Relaxed surfaces of TbOs2 (P63/mmc)

Miller indices refer to the conventional cell with roughly a = 5.3 Å, c = 9.0 Å. A slab's termination, or an adsorbate's site, needn't be the most stable one. Unless it was free, the lattice is the bulk crystal's, which may come from another functional.

A (10-12) slab (24 Os and 12 Tb atoms), relaxed in RPBE:
36
Lattice="5.3402 0 0 0 12.8923 0 0 0 24.8152" pbc="T T F"
Tb 0 3.707 7.778
Os 1.388 1.034 8.341
Os 3.952 1.034 8.341
Tb 2.67 11.047 8.402
Os 0 6.94 8.909
Os 0 9.46 9.302
Os 2.67 3.092 9.373
Tb 2.67 7.776 9.639
Os 0 12.178 9.606
Os 1.292 5.113 10.229
Os 4.048 5.113 10.229
Tb 0 2.292 10.776
Tb 2.67 0.318 10.964
Os 1.386 10.404 11.272
Os 3.954 10.404 11.272
Tb 0 7.591 11.731
Os 2.67 3.392 12.011
Os 2.67 6.066 12.408
Os 0 12.512 12.408
Os 2.67 8.74 12.805
Tb 0 4.541 13.084
Os 1.386 1.729 13.543
Os 3.954 1.729 13.543
Tb 2.67 11.814 13.851
Tb 0 9.84 14.039
Os 1.292 7.02 14.587
Os 4.048 7.02 14.587
Tb 2.67 4.357 15.176
Os 0 12.847 15.209
Os 2.67 9.04 15.442
Os 0 2.673 15.513
Os 0 5.193 15.906
Tb 2.67 1.085 16.413
Os 1.388 11.099 16.474
Os 3.952 11.099 16.474
Tb 0 8.425 17.037

A (10-12) slab with N added as an adsorbate (1 N, 48 Os and 24 Tb atoms), relaxed in RPBE with the first 38 atoms held:
73
Lattice="10.6805 0 0 0 12.8923 0 0 0 24.8152" pbc="T T F"
Tb 0 3.707 6.528
Tb 5.34 3.707 6.528
Os 1.388 1.034 7.091
Os 3.952 1.034 7.091
Os 6.728 1.034 7.091
Os 9.292 1.034 7.091
Tb 2.67 11.047 7.152
Tb 8.01 11.047 7.152
Os 0 6.94 7.659
Os 5.34 6.94 7.659
Os 2.67 3.092 8.123
Os 8.01 3.092 8.123
Os 0 9.46 8.052
Os 5.34 9.46 8.052
Tb 2.67 7.776 8.389
Tb 8.01 7.776 8.389
Os 0 12.178 8.356
Os 5.34 12.178 8.356
Os 1.292 5.113 8.979
Os 4.048 5.113 8.979
Os 6.632 5.113 8.979
Os 9.389 5.113 8.979
Tb 0 2.292 9.526
Tb 5.34 2.292 9.526
Tb 2.67 0.318 9.714
Tb 8.01 0.318 9.714
Os 1.386 10.404 10.022
Os 3.954 10.404 10.022
Os 6.726 10.404 10.022
Os 9.295 10.404 10.022
Tb 0 7.591 10.481
Tb 5.34 7.591 10.481
Os 2.67 3.392 10.761
Os 8.01 3.392 10.761
Os 2.67 6.066 11.158
Os 8.01 6.066 11.158
Os 0 12.512 11.158
Os 5.34 12.512 11.158
Os 2.685 8.769 11.54
Os 8.001 8.763 11.538
Tb 5.348 4.555 11.83
Tb 0.009 4.538 11.858
Os 1.393 1.735 12.322
Os 3.965 1.745 12.293
Os 9.305 1.691 12.301
Os 6.741 1.755 12.298
Tb 2.672 11.829 12.604
Tb 8.018 11.813 12.597
Tb 0.005 9.84 12.775
Tb 5.342 9.834 12.805
Os 1.356 7.029 13.325
Os 4.031 7.009 13.332
Os 6.662 7.022 13.332
Os 9.331 7.052 13.317
Tb 2.694 4.302 13.935
Tb 8.068 4.344 13.894
Os 5.363 12.878 13.878
Os 0.011 12.813 14.048
Os 2.651 9.065 14.206
Os 8.034 9.067 14.225
Os 5.38 2.764 14.263
Os 0.039 2.49 14.367
Os 5.377 5.274 14.651
Os 0.091 5.453 14.721
Tb 2.888 1.059 15.203
Tb 7.868 1.078 15.188
Os 1.506 11.106 15.183
Os 9.201 11.109 15.178
Os 4.05 11.129 15.279
Os 6.644 11.135 15.269
N 0.799 3.835 15.47
Tb 5.34 8.401 15.779
Tb 10.677 8.492 15.8

A (10-12) slab with N added as an adsorbate (1 N, 48 Os and 24 Tb atoms), relaxed in RPBE with the first 38 atoms held:
73
Lattice="10.6805 0 0 0 12.8923 0 0 0 24.8152" pbc="T T F"
Tb 0 3.707 6.528
Tb 5.34 3.707 6.528
Os 1.388 1.034 7.091
Os 3.952 1.034 7.091
Os 6.728 1.034 7.091
Os 9.292 1.034 7.091
Tb 2.67 11.047 7.152
Tb 8.01 11.047 7.152
Os 0 6.94 7.659
Os 5.34 6.94 7.659
Os 2.67 3.092 8.123
Os 8.01 3.092 8.123
Os 0 9.46 8.052
Os 5.34 9.46 8.052
Tb 2.67 7.776 8.389
Tb 8.01 7.776 8.389
Os 0 12.178 8.356
Os 5.34 12.178 8.356
Os 1.292 5.113 8.979
Os 4.048 5.113 8.979
Os 6.632 5.113 8.979
Os 9.389 5.113 8.979
Tb 0 2.292 9.526
Tb 5.34 2.292 9.526
Tb 2.67 0.318 9.714
Tb 8.01 0.318 9.714
Os 1.386 10.404 10.022
Os 3.954 10.404 10.022
Os 6.726 10.404 10.022
Os 9.295 10.404 10.022
Tb 0 7.591 10.481
Tb 5.34 7.591 10.481
Os 2.67 3.392 10.761
Os 8.01 3.392 10.761
Os 2.67 6.066 11.158
Os 8.01 6.066 11.158
Os 0 12.512 11.158
Os 5.34 12.512 11.158
Os 2.681 8.768 11.532
Os 8 8.768 11.532
Tb 5.34 4.555 11.833
Tb 0 4.544 11.853
Os 1.379 1.712 12.317
Os 9.302 1.712 12.317
Os 3.949 1.754 12.298
Os 6.731 1.754 12.298
Tb 2.669 11.818 12.598
Tb 8.011 11.818 12.598
Tb 0 9.844 12.771
Tb 5.34 9.828 12.805
Os 4.022 7.005 13.335
Os 6.658 7.005 13.335
Os 1.36 7.06 13.3
Os 9.32 7.06 13.3
Tb 2.637 4.332 13.942
Tb 8.043 4.332 13.942
Os 5.34 12.871 13.859
Os 0 12.787 14.061
Os 2.654 9.069 14.217
Os 8.027 9.069 14.217
Os 5.34 2.774 14.255
Os 0 2.445 14.379
Os 5.34 5.277 14.651
Os 0 5.542 14.726
Tb 2.883 1.055 15.197
Tb 7.798 1.055 15.197
Os 1.507 11.105 15.185
Os 9.174 11.105 15.185
Os 4.054 11.132 15.277
Os 6.626 11.132 15.277
N 0 3.866 15.607
Tb 5.34 8.393 15.779
Tb 0 8.515 15.809

A (10-12) slab with O added as an adsorbate (1 O, 48 Os and 24 Tb atoms), relaxed in RPBE with the first 38 atoms held:
73
Lattice="10.6805 0 0 0 12.8923 0 0 0 24.8152" pbc="T T F"
Tb 0 3.707 6.528
Tb 5.34 3.707 6.528
Os 1.388 1.034 7.091
Os 3.952 1.034 7.091
Os 6.728 1.034 7.091
Os 9.292 1.034 7.091
Tb 2.67 11.047 7.152
Tb 8.01 11.047 7.152
Os 0 6.94 7.659
Os 5.34 6.94 7.659
Os 2.67 3.092 8.123
Os 8.01 3.092 8.123
Os 0 9.46 8.052
Os 5.34 9.46 8.052
Tb 2.67 7.776 8.389
Tb 8.01 7.776 8.389
Os 0 12.178 8.356
Os 5.34 12.178 8.356
Os 1.292 5.113 8.979
Os 4.048 5.113 8.979
Os 6.632 5.113 8.979
Os 9.389 5.113 8.979
Tb 0 2.292 9.526
Tb 5.34 2.292 9.526
Tb 2.67 0.318 9.714
Tb 8.01 0.318 9.714
Os 1.386 10.404 10.022
Os 3.954 10.404 10.022
Os 6.726 10.404 10.022
Os 9.295 10.404 10.022
Tb 0 7.591 10.481
Tb 5.34 7.591 10.481
Os 2.67 3.392 10.761
Os 8.01 3.392 10.761
Os 2.67 6.066 11.158
Os 8.01 6.066 11.158
Os 0 12.512 11.158
Os 5.34 12.512 11.158
Os 2.661 8.765 11.538
Os 8 8.763 11.535
Tb 5.326 4.539 11.839
Tb 0.029 4.54 11.855
Os 1.421 1.727 12.274
Os 3.977 1.73 12.322
Os 6.757 1.743 12.304
Os 9.316 1.739 12.322
Tb 2.686 11.829 12.619
Tb 8.007 11.817 12.595
Tb 5.32 9.837 12.793
Tb 10.668 9.83 12.785
Os 1.381 7.004 13.325
Os 4.047 6.993 13.339
Os 6.692 7.027 13.312
Os 9.348 7.015 13.351
Tb 8.026 4.306 13.893
Os 0.046 12.812 13.921
Os 5.364 12.857 13.972
Tb 2.675 4.285 14.104
Os 2.625 9.048 14.197
Os 7.952 9.075 14.206
Os 5.373 2.668 14.25
Os 10.655 2.688 14.257
Os 5.369 5.274 14.63
Os 10.64 5.396 14.627
Tb 8.068 1.071 15.163
Os 1.464 11.063 15.226
Os 4.053 11.101 15.237
Os 6.808 11.096 15.239
Os 9.368 11.138 15.229
Tb 2.597 1.092 15.265
O 1.636 3.007 15.589
Tb 5.3 8.411 15.769
Tb 10.634 8.441 15.784

A (10-12) slab with O added as an adsorbate (1 O, 48 Os and 24 Tb atoms), relaxed in RPBE with the first 38 atoms held:
73
Lattice="10.6805 0 0 0 12.8923 0 0 0 24.8152" pbc="T T F"
Tb 0 3.707 6.528
Tb 5.34 3.707 6.528
Os 1.388 1.034 7.091
Os 3.952 1.034 7.091
Os 6.728 1.034 7.091
Os 9.292 1.034 7.091
Tb 2.67 11.047 7.152
Tb 8.01 11.047 7.152
Os 0 6.94 7.659
Os 5.34 6.94 7.659
Os 2.67 3.092 8.123
Os 8.01 3.092 8.123
Os 0 9.46 8.052
Os 5.34 9.46 8.052
Tb 2.67 7.776 8.389
Tb 8.01 7.776 8.389
Os 0 12.178 8.356
Os 5.34 12.178 8.356
Os 1.292 5.113 8.979
Os 4.048 5.113 8.979
Os 6.632 5.113 8.979
Os 9.389 5.113 8.979
Tb 0 2.292 9.526
Tb 5.34 2.292 9.526
Tb 2.67 0.318 9.714
Tb 8.01 0.318 9.714
Os 1.386 10.404 10.022
Os 3.954 10.404 10.022
Os 6.726 10.404 10.022
Os 9.295 10.404 10.022
Tb 0 7.591 10.481
Tb 5.34 7.591 10.481
Os 2.67 3.392 10.761
Os 8.01 3.392 10.761
Os 2.67 6.066 11.158
Os 8.01 6.066 11.158
Os 0 12.512 11.158
Os 5.34 12.512 11.158
Os 2.664 8.736 11.562
Os 8.016 8.735 11.561
Tb 5.34 4.528 11.831
Tb 0 4.564 11.812
Os 1.383 1.742 12.304
Os 3.951 1.723 12.317
Os 6.727 1.721 12.318
Os 9.295 1.741 12.304
Tb 2.673 11.807 12.598
Tb 8.006 11.806 12.597
Tb 5.339 9.843 12.773
Tb 10.679 9.81 12.829
Os 1.282 6.987 13.32
Os 4.044 7.004 13.349
Os 9.394 6.987 13.319
Os 6.633 7.004 13.351
Os 10.679 12.876 13.843
Tb 2.647 4.359 13.911
Tb 8.033 4.358 13.911
Os 5.339 12.805 14.079
Os 0 2.918 14.247
Os 2.679 9.025 14.189
Os 7.997 9.024 14.19
Os 5.34 2.602 14.256
Os 5.34 5.157 14.633
Os 10.679 5.333 14.915
Tb 2.486 1.093 15.17
Tb 8.194 1.093 15.169
Os 1.304 11.142 15.247
Os 3.841 11.087 15.173
Os 6.839 11.085 15.173
Os 9.376 11.143 15.249
Tb 5.338 8.476 15.785
Tb 10.678 8.316 15.894
O 10.679 6.178 16.563
